Relaxed point defects in GeSi7 (P63mc)

Each is one defect in a periodic cell, named by the atoms that it adds and removes. Nearby atoms may have rearranged, and its site needn't be the most stable one. Unless it was free, the lattice is the bulk crystal's, which may come from another functional.

One Si vacancy (Ge8Si55), relaxed in r2SCAN:
63
Lattice="7.6997 0 -6.3687 15.3994 0 0 15.3994 -13.3363 -12.7374" pbc="T T T"
Si 25.033 -12.272 -16.751
Si 21.227 -12.234 -16.708
Si 32.693 -12.232 -16.746
Si 30.697 -11.18 -16.094
Ge 27.187 -11.477 -15.941
Ge 19.263 -11.107 -15.883
Si 23.15 -11.114 -15.917
Si 30.784 -11.171 -13.665
Si 23.131 -11.126 -13.559
Si 17.367 -7.775 -13.553
Si 21.165 -7.772 -13.562
Si 25.071 -7.763 -13.573
Si 28.865 -7.77 -13.565
Si 26.981 -11.155 -13.536
Si 19.328 -11.141 -13.451
Si 17.328 -12.221 -12.766
Ge 23.128 -8.873 -12.757
Si 26.966 -8.909 -12.769
Ge 30.808 -8.922 -12.783
Si 25.048 -12.228 -12.746
Si 28.905 -12.225 -12.696
Si 19.274 -8.903 -12.727
Si 21.301 -12.143 -12.535
Si 19.355 -9.067 -10.361
Si 15.427 -8.908 -10.355
Si 23.109 -8.908 -10.35
Si 26.957 -8.869 -10.384
Si 13.439 -5.579 -10.367
Si 17.373 -5.615 -10.37
Si 21.134 -5.571 -10.37
Si 25.005 -5.521 -10.367
Si 17.41 -7.873 -9.578
Si 13.486 -7.789 -9.57
Si 21.181 -7.8 -9.568
Si 25.035 -7.763 -9.56
Ge 23.034 -4.35 -9.553
Ge 15.401 -4.486 -9.543
Si 19.248 -4.435 -9.546
Si 26.936 -4.444 -9.548
Si 19.249 -4.458 -7.176
Si 11.552 -4.448 -7.176
Si 9.591 -1.095 -7.175
Si 17.273 -1.099 -7.176
Si 21.156 -1.079 -7.182
Si 15.389 -4.432 -7.124
Si 23.087 -4.435 -7.139
Si 13.494 -1.005 -7.101
Si 9.63 -5.556 -6.375
Si 13.461 -5.563 -6.374
Si 17.329 -5.551 -6.373
Si 21.164 -5.563 -6.37
Si 23.069 -2.202 -6.372
Ge 11.549 -2.192 -6.344
Si 15.366 -2.192 -6.338
Ge 19.226 -2.209 -6.348
Si 7.638 -2.224 -3.989
Si 15.247 -2.02 -3.973
Si 11.513 -2.18 -3.932
Si 19.208 -2.204 -3.931
Si 9.544 -1.134 -3.186
Si 17.263 -1.093 -3.177
Si 13.283 -0.803 -3.155
Si 5.745 -1.093 -3.129
